Relaxed structures: Fm-3m Ag(100) on P42/mnm MgTa2O6(100)

10 cells of Ag(100) on 2 of MgTa2O6(100), with [021] along [001]; the film is strained by +3.1% and +0.5% in the plane and −2.5% along its normal. The learned potential PET-MAD placed the film on the substrate, for up to three pairs of terminations. DFT then relaxed up to 6 Å on each side of the interface, with the rest of the substrate held and the rest of the film rigid, and the same atoms of each slab alone.

The interface (Ag60Mg16O96Ta32), relaxed in r2SCAN+rVV10:
204
Lattice="0 9.1756 0 -9.4115 0 0 0 0 44.8" pbc="T T F"
O -6.583 2.908 7.069
O -1.877 2.908 7.069
O -6.588 6.266 7.065
O -1.882 6.266 7.065
O -6.279 0 7.202
O -1.573 0 7.202
Mg -7.057 4.588 8.044
Mg -2.352 4.588 8.044
Ta -6.952 1.528 8.174
Ta -2.246 1.528 8.174
Ta -6.952 7.645 8.171
Ta -2.247 7.645 8.171
O -8.205 9.173 8.789
O -3.499 9.173 8.789
O -8.175 2.949 9.028
O -3.469 2.949 9.028
O -8.171 6.227 9.033
O -3.465 6.227 9.033
O -5.72 1.589 9.583
O -1.014 1.589 9.583
O -5.669 4.588 9.615
O -0.963 4.588 9.615
O -5.719 7.586 9.58
O -1.013 7.586 9.58
Mg -9.374 -0.001 10.459
Mg -4.668 -0.001 10.459
Ta -9.398 3.071 10.491
Ta -4.692 3.071 10.491
Ta -9.397 6.106 10.492
Ta -4.691 6.106 10.492
O -8.469 1.605 11.424
O -3.764 1.605 11.424
O -8.511 4.588 11.38
O -3.806 4.588 11.38
O -8.471 7.571 11.425
O -3.765 7.571 11.425
O -6.168 0 11.947
O -1.462 0 11.947
O -6.128 2.977 11.899
O -1.422 2.977 11.899
O -6.129 6.199 11.899
O -1.423 6.199 11.899
Ta -7.059 1.539 12.844
Ta -2.353 1.539 12.844
Mg -7.059 4.588 12.844
Mg -2.353 4.588 12.844
Ta -7.059 7.637 12.844
Ta -2.353 7.637 12.844
O -7.955 0 13.741
O -3.25 0 13.741
O -8.009 2.984 13.794
O -3.303 2.984 13.794
O -8.009 6.192 13.794
O -3.303 6.192 13.794
O -5.656 1.604 14.247
O -0.95 1.604 14.247
O -5.656 7.571 14.247
O -0.95 7.571 14.247
O -5.603 4.588 14.3
O -0.897 4.588 14.3
Mg -4.706 0 15.197
Mg 0 0 15.197
Ta -4.706 3.049 15.197
Ta 0 3.049 15.197
Ta -4.706 6.127 15.197
Ta 0 6.127 15.197
O -8.461 1.604 16.147
O -3.756 1.604 16.147
O -8.515 4.588 16.094
O -3.809 4.588 16.094
O -8.461 7.571 16.147
O -3.756 7.571 16.147
O -6.108 2.984 16.6
O -1.403 2.984 16.6
O -6.108 6.192 16.6
O -1.403 6.192 16.6
O -6.162 0 16.653
O -1.456 0 16.653
Ta -7.059 1.539 17.55
Ta -2.353 1.539 17.55
Mg -7.059 4.588 17.55
Mg -2.353 4.588 17.55
Ta -7.059 7.637 17.55
Ta -2.353 7.637 17.55
O -7.955 0 18.447
O -3.25 0 18.447
O -8.009 2.984 18.5
O -3.303 2.984 18.5
O -8.009 6.192 18.5
O -3.303 6.192 18.5
O -5.656 1.604 18.953
O -0.95 1.604 18.953
O -5.603 4.588 19.006
O -0.897 4.588 19.006
O -5.656 7.571 18.953
O -0.95 7.571 18.953
Mg -4.706 0 19.903
Mg 0 0 19.903
Ta -4.706 3.049 19.903
Ta 0 3.049 19.903
Ta -4.706 6.127 19.903
Ta 0 6.127 19.903
O -8.47 1.604 20.849
O -8.521 4.588 20.806
O -3.815 4.587 20.812
O -3.766 1.609 20.863
O -8.475 7.571 20.854
O -3.759 7.565 20.859
O -6.112 2.979 21.342
O -1.44 0.003 21.408
O -1.398 2.973 21.359
O -6.107 6.202 21.35
O -1.401 6.199 21.354
O -6.149 9.172 21.395
Ta -7.058 1.52 22.244
Ta -7.066 7.652 22.249
Ta -2.355 1.525 22.26
Mg -7.041 4.587 22.267
Mg -2.33 4.589 22.282
Ta -2.346 7.654 22.259
O -8.028 0 23.129
O -3.319 0.001 23.144
O -8.107 2.998 23.155
O -3.39 3.001 23.189
O -8.1 6.17 23.17
O -3.4 6.184 23.176
O -5.823 1.656 23.747
O -1.136 1.622 23.788
O -1.113 7.519 23.774
O -5.847 7.555 23.772
O -5.838 4.608 23.93
O -1.119 4.571 23.939
Mg -4.729 0.042 24.632
Ta -9.324 3.012 24.57
Ta -4.646 3.085 24.571
Ta -9.326 6.095 24.579
Ta -4.636 6.165 24.573
Mg -0.003 9.135 24.646
O -8.586 4.551 25.527
O -3.913 4.624 25.531
O -8.758 1.611 25.617
O -4.123 7.566 25.649
O -4.217 1.711 25.722
O -8.823 7.475 25.697
Ag -8.313 1.038 27.844
Ag -5.526 1.94 27.828
Ag -2.609 2.819 27.837
Ag -6.445 4.686 27.836
Ag -7.372 7.433 27.777
Ag -1.748 0.101 27.908
Ag -9.319 3.834 27.878
Ag -3.586 5.559 27.881
Ag -0.864 6.559 27.871
Ag -4.571 8.336 27.869
Ag -6.454 0.091 29.773
Ag -3.645 1.017 29.82
Ag -0.786 1.945 29.822
Ag -7.381 2.859 29.796
Ag -4.567 3.754 29.809
Ag -1.746 4.687 29.827
Ag -8.324 5.632 29.812
Ag -5.526 6.514 29.793
Ag -2.699 7.436 29.839
Ag -9.247 8.375 29.814
Ag -1.743 0.104 31.828
Ag -8.321 1.024 31.827
Ag -5.514 1.934 31.828
Ag -2.688 2.852 31.831
Ag -9.261 3.776 31.822
Ag -6.451 4.69 31.83
Ag -3.637 5.603 31.825
Ag -0.797 6.53 31.83
Ag -7.388 7.447 31.832
Ag -4.58 8.356 31.825
Ag -6.45 0.102 33.837
Ag -3.626 1.02 33.837
Ag -0.803 1.938 33.837
Ag -7.391 2.855 33.837
Ag -4.567 3.773 33.837
Ag -1.744 4.69 33.837
Ag -8.332 5.608 33.837
Ag -5.509 6.525 33.837
Ag -2.685 7.443 33.837
Ag -9.273 8.361 33.837
Ag -1.747 0.101 35.837
Ag -8.335 1.019 35.837
Ag -5.511 1.936 35.837
Ag -2.688 2.854 35.837
Ag -9.276 3.771 35.837
Ag -6.452 4.689 35.837
Ag -3.629 5.606 35.837
Ag -0.805 6.524 35.837
Ag -7.394 7.442 35.837
Ag -4.57 8.359 35.837
Ag -6.454 0.103 37.789
Ag -3.631 1.02 37.789
Ag -0.807 1.938 37.789
Ag -7.396 2.856 37.789
Ag -4.572 3.773 37.789
Ag -1.749 4.691 37.789
Ag -8.337 5.608 37.789
Ag -5.513 6.526 37.789
Ag -2.69 7.443 37.789
Ag -9.278 8.361 37.789

The strained slab of Fm-3m Ag(100) alone (Ag60), relaxed in r2SCAN+rVV10:
60
Lattice="0 9.1756 0 -9.4115 0 0 0 0 23.04" pbc="T T F"
Ag -1.749 0.104 6.573
Ag -8.337 1.022 6.573
Ag -5.513 1.94 6.573
Ag -2.69 2.857 6.573
Ag -9.278 3.775 6.573
Ag -6.455 4.692 6.573
Ag -3.631 5.61 6.573
Ag -0.808 6.527 6.573
Ag -7.396 7.445 6.573
Ag -4.572 8.363 6.573
Ag -6.453 0.103 8.525
Ag -3.629 1.021 8.525
Ag -0.806 1.938 8.525
Ag -7.394 2.856 8.525
Ag -4.57 3.773 8.525
Ag -1.747 4.691 8.525
Ag -8.335 5.609 8.525
Ag -5.512 6.526 8.525
Ag -2.688 7.444 8.525
Ag -9.276 8.361 8.525
Ag -1.746 0.102 10.525
Ag -8.334 1.02 10.525
Ag -5.51 1.938 10.525
Ag -2.687 2.855 10.525
Ag -9.275 3.773 10.525
Ag -6.452 4.69 10.525
Ag -3.628 5.608 10.525
Ag -0.805 6.525 10.525
Ag -7.393 7.443 10.525
Ag -4.569 8.36 10.525
Ag -6.45 0.103 12.515
Ag -3.627 1.02 12.515
Ag -0.803 1.938 12.515
Ag -7.391 2.855 12.515
Ag -4.568 3.773 12.515
Ag -1.744 4.691 12.515
Ag -8.332 5.608 12.515
Ag -5.509 6.526 12.515
Ag -2.685 7.443 12.515
Ag -9.273 8.361 12.515
Ag -1.747 0.101 14.515
Ag -8.335 1.019 14.515
Ag -5.511 1.937 14.515
Ag -2.688 2.854 14.515
Ag -9.276 3.772 14.515
Ag -6.453 4.689 14.515
Ag -3.629 5.607 14.515
Ag -0.806 6.524 14.515
Ag -7.394 7.442 14.515
Ag -4.57 8.359 14.515
Ag -6.455 0.103 16.467
Ag -3.631 1.021 16.467
Ag -0.808 1.938 16.467
Ag -7.396 2.856 16.467
Ag -4.572 3.773 16.467
Ag -1.749 4.691 16.467
Ag -8.337 5.608 16.467
Ag -5.513 6.526 16.467
Ag -2.69 7.444 16.467
Ag -9.278 8.361 16.467
